Relaxed surfaces of Mg3NiGa3 (C2/m)

Miller indices refer to the conventional cell with roughly a = 9.8 Å, b = 4.0 Å, c = 13.8 Å, beta = 108.0°. A slab's termination, or an adsorbate's site, needn't be the most stable one. Unless it was free, the lattice is the bulk crystal's, which may come from another functional.

A (20-1) slab (12 Ga, 12 Mg and 4 Ni atoms), relaxed in RPBE:
28
Lattice="4.0952 0 0 2.0476 13.2013 0 0 0 22.6033" pbc="T T F"
Mg 2.047 8.144 7.483
Mg 2.045 12.16 7.484
Mg 4.096 3.28 7.711
Ga 4.093 6.112 7.719
Ga 2.049 1.065 7.788
Ga 4.094 10.125 7.833
Ni 2.046 5.154 8.439
Ni 4.095 8.113 9.258
Ga 4.094 12.169 9.609
Ga 2.047 3.044 9.676
Ga 2.047 7.043 10.093
Mg 2.047 9.993 10.077
Mg 4.096 1.011 10.18
Mg 4.095 4.945 10.544
Mg 4.096 8.045 12.06
Mg 4.094 11.979 12.424
Mg 2.048 2.997 12.526
Ga 2.049 5.947 12.51
Ga 2.048 9.946 12.927
Ga 4.096 0.821 12.994
Ni 4.095 4.877 13.346
Ni 2.049 7.836 14.164
Ga 4.097 2.865 14.77
Ga 2.046 11.925 14.815
Ga 4.097 6.878 14.884
Mg 4.095 9.71 14.892
Mg 2.05 0.83 15.119
Mg 2.048 4.846 15.12

A (20-1) slab with Cl added as an adsorbate (1 Cl, 24 Ga, 24 Mg and 8 Ni atoms), relaxed in RPBE with the first 28 atoms held:
57
Lattice="8.1905 0 0 2.0476 13.2013 0 0 0 22.6033" pbc="T T F"
Mg 2.047 8.144 6.233
Mg 6.143 8.144 6.233
Mg 2.045 12.16 6.234
Mg 6.14 12.16 6.234
Ga 2.049 1.065 6.538
Ga 6.144 1.065 6.538
Mg 4.096 3.28 6.461
Mg 8.191 3.28 6.461
Ga 4.093 6.112 6.469
Ga 8.188 6.112 6.469
Ga 4.094 10.125 6.583
Ga 8.189 10.125 6.583
Ni 2.046 5.154 7.189
Ni 6.141 5.154 7.189
Ni 4.095 8.113 8.008
Ni 8.19 8.113 8.008
Ga 2.047 3.044 8.426
Ga 6.142 3.044 8.426
Ga 4.094 12.169 8.359
Ga 8.19 12.169 8.359
Ga 2.047 7.043 8.843
Ga 6.142 7.043 8.843
Mg 2.047 9.993 8.827
Mg 6.142 9.993 8.827
Mg 4.096 1.011 8.93
Mg 8.192 1.011 8.93
Mg 4.095 4.945 9.294
Mg 8.19 4.945 9.294
Mg 4.086 8.074 10.789
Mg 8.197 8.082 10.786
Mg 4.129 11.986 11.156
Mg 8.175 11.969 11.153
Mg 2.061 3.018 11.302
Mg 6.148 2.998 11.254
Ga 2.047 5.94 11.328
Ga 6.144 5.939 11.251
Ga 2.053 10.021 11.643
Ga 4.11 0.802 11.726
Ga 8.186 0.786 11.717
Ga 6.146 9.946 11.667
Ni 4.091 4.901 12.163
Ni 8.193 4.89 12.153
Ni 2.049 7.916 12.829
Ni 6.141 7.833 12.894
Ga 4.142 2.848 13.466
Ga 8.148 2.84 13.453
Ga 4.063 6.931 13.606
Ga 8.222 6.927 13.591
Mg 4.095 9.742 13.644
Mg 8.2 9.744 13.641
Ga 2.085 11.936 13.58
Ga 6.156 11.92 13.571
Mg 2.057 0.828 13.855
Mg 6.147 0.775 13.867
Mg 6.151 4.894 13.898
Mg 2.048 4.798 14.139
Cl 1.99 5.01 16.414

A (20-1) slab with Cl added as an adsorbate (1 Cl, 24 Ga, 24 Mg and 8 Ni atoms), relaxed in RPBE with the first 28 atoms held:
57
Lattice="8.1905 0 0 2.0476 13.2013 0 0 0 22.6033" pbc="T T F"
Mg 2.047 8.144 6.233
Mg 6.143 8.144 6.233
Mg 2.045 12.16 6.234
Mg 6.14 12.16 6.234
Ga 2.049 1.065 6.538
Ga 6.144 1.065 6.538
Mg 4.096 3.28 6.461
Mg 8.191 3.28 6.461
Ga 4.093 6.112 6.469
Ga 8.188 6.112 6.469
Ga 4.094 10.125 6.583
Ga 8.189 10.125 6.583
Ni 2.046 5.154 7.189
Ni 6.141 5.154 7.189
Ni 4.095 8.113 8.008
Ni 8.19 8.113 8.008
Ga 2.047 3.044 8.426
Ga 6.142 3.044 8.426
Ga 4.094 12.169 8.359
Ga 8.19 12.169 8.359
Ga 2.047 7.043 8.843
Ga 6.142 7.043 8.843
Mg 2.047 9.993 8.827
Mg 6.142 9.993 8.827
Mg 4.096 1.011 8.93
Mg 8.192 1.011 8.93
Mg 4.095 4.945 9.294
Mg 8.19 4.945 9.294
Mg 4.085 8.04 10.81
Mg 8.195 8.015 10.828
Mg 6.097 2.973 11.099
Ga 6.129 5.919 11.229
Mg 4.133 11.878 11.154
Mg 8.162 11.916 11.152
Mg 2.073 2.975 11.269
Ga 2.063 5.921 11.283
Ga 6.15 9.878 11.694
Ga 2.045 9.956 11.673
Ga 4.022 0.748 11.79
Ga 8.268 0.725 11.774
Ni 4.088 4.875 12.154
Ni 8.2 4.943 12.15
Ni 6.141 7.748 12.944
Ni 2.044 7.842 12.891
Ga 7.893 2.851 13.265
Ga 4.423 2.833 13.372
Ga 2.188 11.885 13.638
Ga 6.047 11.874 13.63
Ga 4.042 6.866 13.679
Ga 8.238 6.918 13.722
Mg 4.101 9.658 13.664
Mg 8.194 9.755 13.664
Mg 6.155 0.568 13.84
Mg 6.156 5.005 13.9
Mg 2.053 0.919 14.005
Mg 2.04 4.65 13.955
Cl 2.008 2.805 15.711

A (20-1) slab with OH added as an adsorbate (24 Ga, 1 H, 24 Mg, 8 Ni and 1 O atoms), relaxed in RPBE with the first 28 atoms held:
58
Lattice="8.1905 0 0 2.0476 13.2013 0 0 0 22.6033" pbc="T T F"
Mg 2.047 8.144 6.233
Mg 6.143 8.144 6.233
Mg 2.045 12.16 6.234
Mg 6.14 12.16 6.234
Ga 2.049 1.065 6.538
Ga 6.144 1.065 6.538
Mg 4.096 3.28 6.461
Mg 8.191 3.28 6.461
Ga 4.093 6.112 6.469
Ga 8.188 6.112 6.469
Ga 4.094 10.125 6.583
Ga 8.189 10.125 6.583
Ni 2.046 5.154 7.189
Ni 6.141 5.154 7.189
Ni 4.095 8.113 8.008
Ni 8.19 8.113 8.008
Ga 2.047 3.044 8.426
Ga 6.142 3.044 8.426
Ga 4.094 12.169 8.359
Ga 8.19 12.169 8.359
Ga 2.047 7.043 8.843
Ga 6.142 7.043 8.843
Mg 2.047 9.993 8.827
Mg 6.142 9.993 8.827
Mg 4.096 1.011 8.93
Mg 8.192 1.011 8.93
Mg 4.095 4.945 9.294
Mg 8.19 4.945 9.294
Mg 8.188 8.034 10.82
Mg 4.101 8.108 10.771
Mg 5.692 2.834 11.217
Mg 2.479 2.857 11.222
Ga 2.121 5.92 11.194
Ga 6.079 5.913 11.185
Mg 4.173 11.943 11.17
Mg 8.122 12.023 11.203
Ga 8.222 0.861 11.669
Ga 6.167 9.901 11.731
Ga 2.014 9.952 11.674
Ni 4.096 4.882 12.111
Ga 4.055 0.701 12.195
Ni 8.2 5.695 12.298
Ga 8.174 3.351 12.46
Ni 6.223 7.715 12.893
Ni 1.959 7.763 12.889
Ga 2.136 11.965 13.44
Ga 4.082 6.914 13.592
Mg 4.06 9.674 13.634
Mg 8.21 9.916 13.713
Ga 4.089 2.951 13.774
Mg 2.01 4.928 13.845
Mg 6.174 4.937 13.841
Ga 6.017 11.877 13.796
Mg 6.53 1.217 14.063
Mg 1.631 1.268 14.11
Ga 8.19 7.21 14.174
O 8.154 1.511 15.243
H 8.131 2.119 15.999

A (20-1) slab (24 Ga, 24 Mg and 8 Ni atoms), relaxed in RPBE with the first 28 atoms held:
56
Lattice="8.1905 0 0 2.0476 13.2013 0 0 0 22.6033" pbc="T T F"
Mg 2.047 8.144 6.233
Mg 6.143 8.144 6.233
Mg 2.045 12.16 6.234
Mg 6.14 12.16 6.234
Ga 2.049 1.065 6.538
Ga 6.144 1.065 6.538
Mg 4.096 3.28 6.461
Mg 8.191 3.28 6.461
Ga 4.093 6.112 6.469
Ga 8.188 6.112 6.469
Ga 4.094 10.125 6.583
Ga 8.189 10.125 6.583
Ni 2.046 5.154 7.189
Ni 6.141 5.154 7.189
Ni 4.095 8.113 8.008
Ni 8.19 8.113 8.008
Ga 2.047 3.044 8.426
Ga 6.142 3.044 8.426
Ga 4.094 12.169 8.359
Ga 8.19 12.169 8.359
Ga 2.047 7.043 8.843
Ga 6.142 7.043 8.843
Mg 2.047 9.993 8.827
Mg 6.142 9.993 8.827
Mg 4.096 1.011 8.93
Mg 8.192 1.011 8.93
Mg 4.095 4.945 9.294
Mg 8.19 4.945 9.294
Mg 4.091 8.045 10.803
Mg 8.188 8.047 10.801
Ga 2.048 5.928 11.247
Ga 6.14 5.931 11.248
Mg 4.105 11.972 11.171
Mg 8.191 11.962 11.168
Mg 2.047 2.978 11.268
Mg 6.155 2.984 11.269
Ga 4.098 0.808 11.741
Ga 8.186 0.802 11.743
Ga 6.137 9.945 11.67
Ga 2.054 9.951 11.668
Ni 4.093 4.861 12.098
Ni 8.188 4.867 12.096
Ni 2.047 7.828 12.897
Ni 6.141 7.825 12.906
Ga 4.095 2.853 13.538
Ga 8.188 2.859 13.525
Ga 4.092 6.87 13.627
Ga 8.192 6.881 13.625
Mg 4.093 9.706 13.642
Mg 8.194 9.714 13.63
Ga 2.064 11.915 13.585
Ga 6.167 11.916 13.587
Mg 2.05 0.812 13.88
Mg 6.144 0.814 13.879
Mg 2.045 4.834 13.862
Mg 6.145 4.841 13.863

A (001) slab (6 Ga, 6 Mg and 2 Ni atoms), relaxed in r2SCAN:
14
Lattice="4.0423 0 0 2.0212 4.8305 0 0 0 25.1006" pbc="T T F"
Ga 2.021 0.833 7.156
Mg 2.021 3.512 7.317
Ga 4.042 4.107 9.165
Mg 4.042 1.354 9.264
Ni 2.021 0.638 11.057
Mg 2.021 3.37 11.059
Ga 4.042 1.342 12.099
Ga 4.042 3.994 13.002
Mg 2.021 1.967 14.042
Ni 2.021 4.699 14.044
Mg 4.042 3.982 15.837
Ga 4.042 1.23 15.936
Mg 2.021 1.825 17.783
Ga 2.021 4.504 17.944

A (113) slab (24 Ga, 24 Mg and 8 Ni atoms), relaxed in r2SCAN:
56
Lattice="5.2363 0 0 0.6919 18.133 0 0 0 23.6159" pbc="T T F"
Ga 1.263 3.652 7.191
Ga 2.705 8.96 7.279
Mg 2.626 6.216 7.481
Ga 4.322 14.51 7.613
Mg 4.038 11.603 7.747
Mg 5.593 17.309 7.817
Mg 5.246 8.162 7.915
Ni 5.075 2.035 8.028
Ni 5.242 5.405 8.137
Ga 1.345 10.826 8.115
Mg 1.596 13.818 8.278
Ga 2.901 16.397 8.252
Mg 2.363 1.159 8.364
Ga 3.597 3.777 8.452
Ga 1.165 6.495 9.849
Ga 4.999 0.963 10.028
Mg 1.051 3.6 10.081
Ga 2.643 11.916 10.148
Ni 4.111 17.331 10.076
Mg 2.48 9.052 10.201
Mg 3.73 5.716 10.513
Mg 3.944 14.587 10.532
Ni 3.649 2.844 10.707
Mg 1.434 16.541 10.758
Ga 4.994 8.348 10.898
Mg 5.182 11.249 10.854
Ga 2.21 1 11.235
Ga 1.298 13.776 11.19
Ga 4.873 3.983 12.426
Ga 3.961 16.759 12.381
Ga 1.177 9.411 12.718
Mg 0.988 6.509 12.762
Mg 4.736 1.217 12.858
Ni 2.521 14.914 12.909
Mg 2.226 3.171 13.084
Mg 2.441 12.043 13.102
Mg 3.69 8.706 13.415
Ni 2.06 0.428 13.54
Ga 3.528 5.843 13.468
Mg 5.12 14.159 13.535
Ga 1.171 16.795 13.588
Ga 5.006 11.264 13.767
Ga 2.573 13.981 15.164
Mg 4.575 3.94 15.338
Mg 3.807 16.6 15.252
Ga 3.27 1.362 15.364
Ga 4.826 6.933 15.501
Ni 0.929 12.353 15.479
Ni 1.095 15.724 15.588
Mg 0.924 9.596 15.701
Mg 0.578 0.45 15.799
Mg 2.133 6.155 15.869
Ga 1.849 3.249 16.003
Mg 3.544 11.543 16.134
Ga 3.466 8.798 16.337
Ga 4.907 14.107 16.425

A (010) slab (36 Ga, 36 Mg and 12 Ni atoms), relaxed in r2SCAN:
84
Lattice="9.6609 0 0 -4.3241 12.7875 0 0 0 24.4258" pbc="T T F"
Ga 1.498 5.965 6.679
Ga 3.838 6.822 6.679
Ga 4.578 3.381 6.831
Ga 0.759 9.407 6.831
Ga 5.425 1.065 7.08
Ga -0.088 11.723 7.08
Mg -1.545 5.024 7.237
Mg 6.881 7.763 7.237
Ni 5.515 5.398 7.352
Ni -0.179 7.39 7.352
Mg 1.679 3.09 7.517
Mg 3.658 9.697 7.517
Mg 8.052 1.1 7.642
Mg -2.715 11.687 7.642
Ni 0.685 5.152 8.744
Ni 4.652 7.635 8.744
Mg 3.471 4.993 9.065
Mg 1.866 7.795 9.065
Ga 0.778 1.036 9.151
Mg 3.547 1.052 9.24
Mg 6.198 3.132 9.236
Ga -0.653 3.197 9.151
Ga 5.99 9.59 9.151
Mg -0.861 9.656 9.236
Mg 1.79 11.735 9.24
Ga 4.559 11.751 9.151
Ga 6.242 5.927 9.429
Ga -0.905 6.861 9.429
Ga 1.375 5.822 10.93
Ga 3.961 6.966 10.93
Mg 8.322 1.107 11.155
Mg 1.37 3.048 11.168
Ga 4.162 3.096 11.187
Ga 1.175 9.692 11.187
Mg 3.966 9.739 11.168
Mg -2.985 11.681 11.155
Ga 5.61 0.996 11.274
Ga -0.273 11.791 11.274
Mg -1.519 4.905 11.361
Ni 5.421 5.084 11.434
Ni -0.085 7.704 11.434
Mg 6.856 7.882 11.361
Ni 0.591 5.084 12.992
Ni 4.746 7.704 12.992
Mg 3.311 4.905 13.065
Mg 2.026 7.882 13.065
Ga 0.779 0.996 13.152
Ga -0.669 3.096 13.239
Ga 6.006 9.692 13.239
Ga 4.558 11.791 13.152
Mg 3.491 1.107 13.27
Mg 6.201 3.048 13.258
Mg -0.864 9.739 13.258
Mg 1.846 11.681 13.27
Ga 6.206 5.822 13.496
Ga -0.869 6.966 13.496
Ga 1.411 5.927 14.996
Ga 3.926 6.861 14.996
Mg 8.377 1.052 15.186
Mg 1.368 3.132 15.19
Mg 3.969 9.656 15.19
Mg -3.04 11.735 15.186
Ga 5.608 1.036 15.275
Ga 4.177 3.197 15.275
Ga 1.16 9.59 15.275
Ga -0.272 11.751 15.275
Mg -1.36 4.993 15.361
Mg 6.697 7.795 15.361
Ni 5.515 5.152 15.682
Ni -0.178 7.635 15.682
Mg 3.221 1.1 16.784
Mg 2.116 11.687 16.784
Mg 6.509 3.09 16.909
Mg -1.172 9.697 16.909
Ni 0.685 5.398 17.074
Ni 4.652 7.39 17.074
Mg 3.286 5.024 17.189
Mg 2.051 7.763 17.189
Ga 0.594 1.065 17.346
Ga 4.743 11.723 17.346
Ga -0.252 3.381 17.595
Ga 5.589 9.407 17.595
Ga 6.329 5.965 17.746
Ga -0.992 6.822 17.746

A (001) slab (24 Ga, 24 Mg and 8 Ni atoms), relaxed in r2SCAN:
56
Lattice="8.0847 0 0 0 9.6609 0 0 0 25.1006" pbc="T T F"
Ga 4.604 8.666 6.666
Ga 1.43 3.87 6.776
Ga 2.104 9.136 7.005
Ga 3.933 4.298 7.082
Mg 3.796 1.637 7.322
Mg 0.179 1.53 7.448
Mg 2.236 6.484 7.357
Mg 5.891 6.392 7.48
Ga 5.985 0.476 8.763
Ga 0.055 5.349 8.84
Mg 5.939 3.443 9.151
Mg 0.124 8.287 9.167
Ga 2.061 0.676 9.337
Ga 3.991 5.521 9.369
Mg 3.877 8.283 9.363
Mg 2.156 3.428 9.471
Ni 6.076 8.932 10.81
Mg 8.009 1.415 10.895
Ni 8.073 4.182 10.924
Mg 6.166 6.185 11.041
Mg 1.874 6.309 10.985
Mg 4.111 1.355 11.086
Ni 4.096 4.119 11.233
Ni 2.056 9.037 11.296
Ga 6.154 3.247 11.986
Ga 4.145 8.173 12.049
Ga 8.021 8.322 12.031
Ga 1.95 3.598 12.173
Ga 6.131 0.637 12.864
Ga 0.06 5.574 13.006
Ga 3.937 5.723 12.988
Ga 1.928 0.988 13.051
Ni 6.025 4.859 13.741
Ni 3.985 0.116 13.804
Mg 3.97 2.88 13.951
Mg 1.915 7.71 13.996
Ni 0.008 0.053 14.113
Mg 0.073 2.82 14.142
Mg 6.207 7.587 14.052
Ni 2.005 4.964 14.227
Mg 5.926 0.807 15.566
Ga 6.02 3.559 15.7
Mg 4.205 5.613 15.674
Ga 4.09 8.375 15.668
Mg 2.143 0.792 15.886
Mg 7.957 5.609 15.87
Ga 8.027 8.547 16.197
Ga 2.096 3.758 16.274
Mg 7.903 2.704 17.589
Mg 2.191 7.504 17.557
Mg 4.285 2.597 17.715
Mg 5.846 7.412 17.68
Ga 5.977 4.76 18.032
Ga 4.148 9.598 17.955
Ga 6.651 0.365 18.261
Ga 3.477 5.23 18.371
